Relaxed surfaces of Sr3Y2Mo3N6O6 (Ia-3)

Miller indices refer to the conventional cell with roughly a = 13.2 Å. A slab's termination, or an adsorbate's site, needn't be the most stable one. Unless it was free, the lattice is the bulk crystal's, which may come from another functional.

A (110) slab (24 Mo, 48 N, 48 O, 24 Sr and 16 Y atoms), relaxed in r2SCAN with the first 102 atoms held:
160
Lattice="11.6606 0 0 -3.8869 10.9938 0 0 0 36.3979" pbc="T T F"
O 8.373 5.592 12.46
N 5.215 5.43 12.588
O 2.481 10.04 12.623
N 11.155 1.066 12.682
Sr 8.769 0.033 13.026
Mo 10.686 2.744 13.026
Sr 0.995 5.53 13.026
Mo 2.912 8.241 13.026
N 8.948 2.627 13.37
O 4.752 8.435 13.429
N -0.506 9.476 13.465
O 2.481 1.513 13.592
Sr 4.882 0.67 14.245
Mo 4.862 4.808 14.212
Mo 8.749 6.182 14.22
Sr -2.892 10.29 14.188
N 5.777 3.287 14.283
O 7.715 7.768 14.254
O 0.059 3.508 14.417
N 1.997 7.542 14.378
N -1.174 6.421 14.493
O 3.022 4.555 14.582
O 6.368 10.434 15.244
N 7.268 0.452 15.312
Y 1.943 2.748 15.406
Y 7.774 2.748 15.406
Y 0 8.245 15.406
Y 5.83 8.245 15.406
N 8.279 5.045 15.501
O 5.292 6.056 15.569
O 0.865 0.942 16.231
N 1.174 10.07 16.32
O 3.828 1.989 16.396
N -1.997 8.948 16.435
N 9.771 2.209 16.53
Mo 10.686 0.689 16.6
Sr -0.995 4.826 16.568
Sr 2.892 6.201 16.625
O 3.946 8.723 16.559
Mo 2.912 10.309 16.593
O 1.405 3.984 17.221
N 0.506 7.015 17.348
N 6.6 2.87 17.443
O 6.909 8.056 17.384
Mo 4.862 2.753 17.787
Sr 6.779 5.464 17.787
Mo -2.912 8.25 17.787
Sr -0.995 10.96 17.787
N 4.392 4.431 18.13
N 10.332 0.066 18.225
O 9.179 6.451 18.19
O 3.287 10.898 18.353
Sr 8.769 2.045 18.948
Mo 0.975 3.433 18.981
O -0.865 3.879 19.014
N 2.713 7.2 19.044
Mo 0.975 7.556 18.973
Sr 4.882 8.916 19.006
N -2.558 9.345 19.139
O 4.486 1.524 19.177
N 1.329 1.715 19.254
O 0.599 9.375 19.342
O 7.833 4.26 20.004
N 5.884 6.739 20.072
Y 0 0 20.167
Y 5.83 0 20.167
Y -1.943 5.497 20.167
Y 3.887 5.497 20.167
N 1.89 4.255 20.262
O -0.059 6.734 20.33
O 7.174 1.619 20.991
N 6.445 9.279 21.08
N 10.332 1.648 21.195
O 3.287 9.47 21.157
Sr 2.892 2.078 21.328
N 5.061 3.794 21.29
O 8.639 7.114 21.319
Mo 6.799 3.438 21.361
Mo 6.799 7.56 21.353
Sr -0.995 8.949 21.386
O 4.486 0.096 21.981
O -1.405 4.543 22.144
N -2.558 10.927 22.109
N 3.381 6.563 22.203
Sr 8.769 0.033 22.547
Mo 10.686 2.744 22.547
Sr 0.995 5.53 22.547
Mo 2.912 8.241 22.547
N 1.174 8.124 22.891
O 0.865 2.938 22.95
N 7.268 3.979 22.986
O 6.368 7.01 23.113
Mo 4.862 0.685 23.741
Sr 4.882 4.793 23.708
Mo -2.912 10.304 23.733
O 3.828 2.271 23.775
Sr 8.769 6.167 23.766
N -1.997 8.784 23.804
N 9.771 2.045 23.899
O 3.946 9.005 23.937
N 6.6 0.924 24.014
O 6.909 10.052 24.103
N 8.042 1.679 8.085
O 6.657 9.591 8.642
O 3.459 9.569 9.334
N 10.545 1.63 9.511
Mo 8.745 2.041 9.557
Mo 5.21 8.999 9.572
Sr 0.745 3.089 9.67
N 5.314 7.199 9.874
O 8.47 3.933 9.99
Y 7.64 10.772 10.338
Y 2.099 10.765 10.535
O 0.115 9.778 10.592
N 1.909 1.187 10.652
Y 9.695 5.462 10.843
Y 3.921 5.742 10.798
O 7.63 1.23 10.953
N 5.785 9.705 11.111
N 2.662 3.78 11.289
O -0.591 7.022 11.51
O 4.758 1.583 11.581
O -0.562 4.027 11.608
N -2.677 9.142 11.586
N 2.549 7.128 11.704
Mo 2.939 2.036 11.773
Mo -0.911 8.876 11.8
Sr 6.856 3.366 11.91
Sr 6.706 7.588 11.979
Y 5.961 8.188 24.847
Y 7.662 2.802 24.94
O 2.646 5.071 24.876
N -0.531 5.927 24.896
O 1.416 0.676 24.985
Y -0.047 8.178 25.021
N 0.512 10.529 25.027
Y 2.123 2.922 25.129
N 5.868 3.928 25.8
O 7.732 7.312 25.785
N 8.967 4.363 25.92
Sr 2.809 10.183 25.904
Sr 10.835 0.985 25.992
O 0.136 3.15 26.091
Mo -0.965 4.708 26.171
O 4.776 6.954 26.2
Mo 2.943 6.389 26.278
N 1.848 7.854 26.285
O 6.818 1.481 26.761
O 3.49 2.227 26.772
Mo 5.358 2.714 27.045
Sr -1.232 10.984 26.973
N -1.201 8.493 27.068
Mo 8.63 8.304 27.17
N 7.999 9.964 27.155
Sr 6.767 5.563 27.52
O -0.81 5.356 27.832
N 2.58 5.692 27.784
Sr 0.552 7.089 28.366
N 5.631 3.539 28.509
O 8.083 7.404 28.606

A (110) slab (24 Mo, 48 N, 48 O, 24 Sr and 16 Y atoms), relaxed in r2SCAN with the first 102 atoms held:
160
Lattice="11.6606 0 0 -3.8869 10.9938 0 0 0 36.2706" pbc="T T F"
O 4.486 0.096 12.333
O -1.405 4.543 12.496
N -2.558 10.927 12.46
N 3.381 6.563 12.555
Sr 8.769 0.033 12.899
Mo 10.686 2.744 12.899
Sr 0.995 5.53 12.899
Mo 2.912 8.241 12.899
N 1.174 8.124 13.243
O 0.865 2.938 13.302
N 7.268 3.979 13.338
O 6.368 7.01 13.465
Mo 4.862 0.685 14.093
O 3.828 2.271 14.127
Sr 4.882 4.793 14.06
Sr 8.769 6.167 14.118
Mo -2.912 10.304 14.085
N -1.997 8.784 14.156
N 9.771 2.045 14.251
O 3.946 9.005 14.289
N 6.6 0.924 14.366
O 6.909 10.052 14.455
O 2.481 4.937 15.117
N -0.506 5.949 15.184
Y 1.943 2.748 15.279
Y 7.774 2.748 15.279
Y 0 8.245 15.279
Y 5.83 8.245 15.279
O 1.405 0.559 15.442
N 0.506 10.542 15.374
O 4.752 6.438 16.104
N 8.948 4.573 16.192
N 5.777 3.452 16.308
O 7.715 7.486 16.269
O 0.059 3.226 16.432
N 1.997 7.706 16.402
Sr 2.892 10.323 16.441
Sr 10.665 0.704 16.498
Mo -0.975 4.812 16.465
Mo 2.912 6.186 16.473
O 5.292 9.481 17.094
N 8.279 1.518 17.221
O 3.022 2.559 17.256
N -1.174 8.366 17.316
Mo 4.862 2.753 17.659
Sr 6.779 5.464 17.659
Mo -2.912 8.25 17.659
Sr -0.995 10.96 17.659
N -3.381 9.927 18.003
O 5.292 0.954 18.063
N 2.558 5.563 18.098
O -0.599 5.401 18.225
Mo 8.749 2.059 18.846
Sr 0.995 7.542 18.821
N 10.487 1.703 18.916
Sr 0.995 3.419 18.878
Mo 4.862 8.93 18.853
O 3.022 9.376 18.887
N 5.215 3.849 19.011
O 8.373 7.02 19.05
N 5.215 7.212 19.126
O 8.373 3.878 19.215
N 1.997 1.242 19.945
O 0.059 9.757 19.877
Y 0 0 20.04
Y 5.83 0 20.04
Y -1.943 5.497 20.04
Y 3.887 5.497 20.04
N 5.777 9.752 20.134
O 7.715 1.237 20.202
O -0.599 7.116 20.864
N 2.558 3.782 20.953
O -0.599 3.973 21.03
N 2.558 7.145 21.068
O 4.752 1.617 21.192
Mo 2.912 2.064 21.226
Sr 6.779 7.575 21.201
Mo -0.975 8.935 21.234
N -2.713 9.291 21.163
Sr 6.779 3.452 21.259
O 8.373 5.592 21.854
N 5.215 5.43 21.981
O 2.481 10.04 22.017
N 11.155 1.066 22.076
Sr 8.769 0.033 22.42
Mo 10.686 2.744 22.42
Sr 0.995 5.53 22.42
Mo 2.912 8.241 22.42
N 8.948 2.627 22.764
O 4.752 8.435 22.823
N -0.506 9.476 22.858
O 2.481 1.513 22.986
Sr 4.882 0.67 23.639
Mo 4.862 4.808 23.606
Mo 8.749 6.182 23.614
O 7.715 7.768 23.648
Sr -2.892 10.29 23.581
N 5.777 3.287 23.677
O 0.059 3.508 23.81
N 1.997 7.542 23.772
N -1.174 6.421 23.887
O 3.022 4.555 23.976
N -0.352 6.655 8.51
O 3.712 10.991 9.116
O -0.955 3.69 9.305
N 2.564 7.01 9.302
Sr 4.504 8.757 9.413
Sr 8.77 2.092 9.474
Mo 0.88 3.269 9.474
N 1.314 1.543 9.623
Mo 0.795 7.422 9.555
O 0.602 9.311 9.798
Y -1.744 5.536 10.313
O 7.954 4.228 10.397
Y 2.078 10.9 10.432
Y 3.741 5.519 10.537
N 5.763 6.717 10.484
N 1.885 4.145 10.657
Y 0.009 0.113 10.759
O -0.076 6.769 11.132
N 6.461 9.293 11.2
O 7.109 1.664 11.356
O 8.588 7.129 11.385
N 5.04 3.795 11.522
O 3.285 9.449 11.503
N 10.283 1.599 11.556
Mo 6.77 7.553 11.637
Mo 6.804 3.488 11.691
Sr 2.854 2.095 11.793
Sr -0.815 9.029 11.875
N 7.303 0.379 24.379
O 6.423 10.434 24.581
Y 0.015 8.343 24.691
Y 7.738 2.608 24.812
N 8.253 4.957 24.81
Y 1.914 2.85 24.916
O 5.276 6.083 24.959
Y 5.737 8.367 24.979
O 0.886 1.012 25.689
O 3.713 1.757 25.737
N 1.293 10.063 25.664
N -1.834 9.028 25.806
Mo 2.946 10.651 25.931
Mo 10.697 0.722 25.962
N 9.702 2.232 25.99
Sr -0.982 4.659 25.971
O 4.027 9.143 26.203
O 1.359 4.405 26.267
Sr 3.13 5.823 26.287
N 6.63 1.53 26.714
O 7.04 7.841 26.675
Sr 6.956 5.462 26.918
Mo 4.914 2.255 27.088
Mo -2.774 8.082 27.073
N 4.934 4.015 27.206
O 9.394 6.321 27.319
Sr 2.417 0.075 27.443
N 10.502 0.057 27.522
O 4.135 1.496 28.488
N -2.5 9.038 28.483

A (100) slab (24 Mo, 48 N, 48 O, 24 Sr and 16 Y atoms), relaxed in r2SCAN with the first 76 atoms held:
160
Lattice="13.4646 0 0 0 13.4646 0 0 0 29.9281" pbc="T T F"
O 3.834 1.268 12.01
O 9.63 5.464 12.01
O 2.898 8 12.01
O 10.566 12.196 12.01
O 8 2.668 12.24
O 5.464 4.064 12.24
O 12.196 9.4 12.24
O 1.268 10.796 12.24
Sr 1.642 0 12.708
Mo 5.055 0 12.708
Sr 8.375 0 12.708
Mo 11.787 0 12.708
Y 3.366 3.366 12.708
Y 10.098 3.366 12.708
Mo 1.678 6.732 12.708
Sr 5.09 6.732 12.708
Mo 8.41 6.732 12.708
Sr 11.822 6.732 12.708
Y 3.366 10.098 12.708
Y 10.098 10.098 12.708
O 1.268 2.668 13.176
O 12.196 4.064 13.176
O 5.464 9.4 13.176
O 8 10.796 13.176
O 10.566 1.268 13.406
O 2.898 5.464 13.406
O 9.63 8 13.406
O 3.834 12.196 13.406
N 6.153 0.713 13.907
N 7.311 6.019 13.907
N 0.579 7.445 13.907
N 12.886 12.752 13.907
Mo 0 3.366 14.397
Sr 6.732 3.366 14.432
Sr 0 10.098 14.432
Mo 6.732 10.098 14.397
O 4.064 2.898 14.806
O 9.4 3.834 14.806
O 2.668 9.63 14.806
O 10.796 10.566 14.806
N 2.167 0.579 15.362
N 11.297 6.153 15.362
N 4.565 7.311 15.362
N 8.899 12.886 15.362
N 12.752 2.167 15.496
N 0.713 4.565 15.496
N 7.445 8.899 15.496
N 6.019 11.297 15.496
Y 0 0 16.075
Y 6.732 0 16.075
Sr 10.098 1.642 16.075
Mo 3.366 1.678 16.075
Sr 3.366 5.09 16.075
Mo 10.098 5.055 16.075
Y 0 6.732 16.075
Y 6.732 6.732 16.075
Mo 3.366 8.41 16.075
Sr 10.098 8.375 16.075
Sr 3.366 11.822 16.075
Mo 10.098 11.787 16.075
N 7.445 2.167 16.653
N 6.019 4.565 16.653
N 12.752 8.899 16.653
N 0.713 11.297 16.653
N 4.565 0.579 16.787
N 8.899 6.153 16.787
N 2.167 7.311 16.787
N 11.297 12.886 16.787
O 2.668 2.898 17.343
O 10.796 3.834 17.343
O 4.064 9.63 17.343
O 9.4 10.566 17.343
Sr 0 3.366 17.717
Sr 6.732 10.098 17.717
Mo 6.732 3.366 17.752
Mo 0 10.098 17.752
Sr 6.732 3.366 7.792
Sr 0 10.098 7.792
O 9.179 2.764 8.102
O 4.285 3.968 8.102
O 11.018 9.496 8.102
O 2.447 10.7 8.102
N 11.314 0.588 8.619
N 2.151 6.144 8.619
N 8.883 7.32 8.619
N 4.581 12.877 8.619
Mo 10.01 1.606 9.281
Mo 3.455 5.127 9.281
Mo 10.187 8.338 9.281
Mo 3.277 11.859 9.281
Sr 3.549 1.73 9.405
Sr 9.915 5.002 9.405
Sr 3.183 8.462 9.405
Sr 10.282 11.734 9.405
Y 6.604 0.004 9.499
Y 0.129 6.736 9.499
Y 6.861 6.728 9.499
Y 13.336 13.46 9.499
N 8.837 0.386 9.915
N 6.056 2.128 9.911
N 7.409 4.604 9.911
N 4.628 6.346 9.915
N 11.36 7.118 9.915
N 0.677 8.86 9.911
N 12.788 11.337 9.911
N 2.104 13.078 9.915
O 10.707 2.869 10.556
O 2.757 3.863 10.556
O 9.49 9.602 10.556
O 3.975 10.595 10.556
Mo 6.732 3.366 11.047
Mo 0 10.098 11.047
Sr 0 3.366 11.102
Sr 6.732 10.098 11.102
N 12.907 0.758 11.508
N 0.558 5.975 11.508
N 7.29 7.49 11.508
N 6.175 12.707 11.508
N 0.545 0.761 18.153
N 12.919 5.971 18.153
N 6.187 7.493 18.153
N 7.278 12.703 18.153
O 9.808 1.273 18.641
O 3.657 5.46 18.641
O 10.389 8.005 18.641
O 3.075 12.192 18.641
O 5.424 2.633 18.854
O 8.041 4.099 18.854
O 1.308 9.365 18.854
O 12.156 10.832 18.854
Mo 1.805 0.045 19.286
Mo 11.66 6.687 19.286
Mo 4.927 6.778 19.286
Mo 8.537 13.419 19.286
Y 3.448 3.368 19.362
Y 10.017 3.365 19.362
Y 3.285 10.1 19.362
Y 10.18 10.097 19.362
Sr 5.266 0.16 19.495
Sr 8.199 6.572 19.495
Sr 1.466 6.892 19.495
Sr 11.998 13.304 19.495
O 3.022 1.323 20.005
O 10.443 5.41 20.005
O 3.71 8.055 20.005
O 9.754 12.142 20.005
O 12.088 2.627 20.133
O 1.377 4.105 20.133
O 8.109 9.359 20.133
O 5.355 10.838 20.133
N 7.587 0.69 20.492
N 5.877 6.042 20.492
N 12.61 7.423 20.492
N 0.855 12.774 20.492
Mo 0 3.366 21.057
Mo 6.732 10.098 21.057
N 0.445 2.965 22.997
N 13.019 3.767 22.997
N 6.287 9.698 22.997
N 7.178 10.499 22.997

A (211) slab (24 Mo, 48 N, 48 O, 24 Sr and 16 Y atoms), relaxed in r2SCAN with the first 80 atoms held:
160
Lattice="11.6606 0 0 0 19.0417 0 0 0 29.3179" pbc="T T F"
N 3.381 9.616 12.03
O 9.179 18.879 12.137
Sr 0.995 10.682 12.248
Mo 0.975 1.186 12.263
Mo 6.799 8.327 12.267
Sr 6.779 17.823 12.282
N 2.713 0.913 12.502
O 8.639 8.696 12.519
O 1.405 16.258 12.531
N 7.268 12.245 12.644
O 3.828 14.119 12.815
N 9.771 14.376 12.82
O 0.599 5.75 13.101
O 10.255 11.335 13.091
N 4.392 17.1 13.096
N 6.445 3.732 13.226
O 3.287 3.936 13.197
O 0.865 13.129 13.195
N 9.102 5.674 13.293
N 6.6 15.404 13.281
N 5.884 1.028 13.623
Sr 4.882 5.979 13.623
O 11.602 8.531 13.567
Mo 10.686 13.095 13.641
Mo 4.862 15.475 13.637
Sr 10.665 3.599 13.656
O 11.602 1.153 13.849
N 5.884 8.398 13.787
O 10.796 17.065 14.137
N 5.061 11.557 14.205
Y 3.887 0 14.326
Y 9.717 0 14.326
Mo 6.799 2.38 14.322
Mo 0.975 7.141 14.331
Y 3.887 9.521 14.326
Y 9.717 9.521 14.326
Mo 6.799 11.901 14.322
Mo 0.975 16.662 14.331
N 2.713 7.484 14.447
O 8.639 1.977 14.516
O 7.833 17.889 14.804
N 1.89 10.644 14.865
Mo 2.912 3.566 15.016
Mo 8.749 5.947 15.011
Sr 2.892 13.062 15.03
Sr 8.769 15.443 14.997
N 1.89 18.013 15.029
O 7.833 10.511 15.086
N 1.174 3.637 15.372
N 10.332 13.368 15.36
N 1.329 15.31 15.426
O 6.909 5.913 15.457
O 4.486 15.106 15.456
N 3.381 1.942 15.557
O 9.179 7.706 15.562
O 7.174 13.291 15.551
N 9.664 4.666 15.832
O 3.946 4.923 15.838
N 0.506 6.797 16.008
O 6.368 2.783 16.121
O 10.796 10.345 16.133
N 5.061 18.128 16.15
Sr 0.995 1.219 16.371
Sr 6.779 8.36 16.404
Mo 0.975 10.715 16.385
Mo 6.799 17.856 16.39
O 10.255 0.163 16.515
N 4.392 9.426 16.623
Sr 2.892 7.141 17.041
N 1.329 12.34 17.008
O 7.174 16.096 16.979
Sr 2.892 16.662 17.041
Sr 8.769 2.38 17.108
Y 0 4.76 17.075
Y 5.83 4.76 17.075
Sr 8.769 11.901 17.108
Y 0 14.281 17.075
Y 5.83 14.281 17.075
N 10.332 16.223 17.141
O 4.486 12.467 17.17
O 10.933 13.384 7.854
O 3.44 8.526 9.332
N 9.282 0.593 9.478
Mo 10.725 13.582 9.548
N 8.973 13.193 10.055
O 11.446 15.274 10.156
N 0.253 12.565 10.479
Sr 10.453 17.584 10.479
O 6.65 0.852 10.813
Mo 8.522 1.199 10.882
N 1.055 8.228 10.895
Mo 2.85 8.196 10.92
Sr 8.748 10.903 11.039
O 6.546 9.729 11.063
N 0.629 18.996 11.071
N 8.947 2.96 11.235
Sr 2.722 17.749 11.263
O 3.382 6.395 11.467
Y 1.288 14.323 11.516
N 6.6 6.678 11.626
Sr 4.951 11.413 11.558
O 0.802 2.962 11.652
Sr 10.622 7.266 11.739
Y 7.923 14.141 11.722
Sr 4.874 2.234 11.751
Y 7.784 4.739 11.806
Y 1.963 4.858 11.789
N 7.262 0.103 17.524
Sr 10.611 8.312 17.631
Sr 4.817 1.127 17.727
O 1.375 9.355 17.658
Mo 10.769 17.826 17.726
O 5.145 6.717 17.893
Mo 4.878 10.659 17.862
N 6.675 10.738 17.899
O 0.956 18.256 17.94
N 11.043 2.795 18.051
O 7.691 4.759 18.317
N 2.007 4.874 18.28
O 2.543 1.782 18.533
N 8.253 7.729 18.613
N 1.316 15.192 18.625
O 4.696 15.281 18.578
O 4.923 3.559 18.742
N 10.599 6.073 18.72
N 9.636 10.298 18.717
N 10.026 13.052 18.872
Mo 2.987 3.558 19.062
Mo 8.819 6.092 19.109
O 3.552 11.092 19.239
O 3.94 18.273 19.16
Sr 3.04 13.462 19.29
N 9.912 17.907 19.252
Sr 9.038 15.507 19.549
Mo 4.725 7.502 19.605
N 5.395 9.191 19.579
Y 7.654 9.69 19.742
Y 2.003 9.807 19.703
Y 8.089 18.97 19.671
N 8.818 2.056 19.769
Mo 10.628 2.463 19.802
O 2.787 7.71 19.767
Mo 5.043 16.795 19.821
Mo 10.199 11.531 19.865
Y 1.822 19.013 19.867
N 6.823 17.169 20.026
O 0.283 10.945 20.306
O 0.029 1.107 20.382
Sr 0.932 5.568 20.492
Mo 0.921 15.542 20.453
Sr 6.589 4.327 20.6
N 2.711 3.785 20.731
O 10.963 3.886 20.814
O 8.49 5.832 20.83
N 5.436 6.567 20.84
O 10.842 15.285 20.891
O 1.491 17.253 20.906
O 8.766 11.235 20.987
N 1.883 14.339 21.228
N 4.547 16.323 21.347
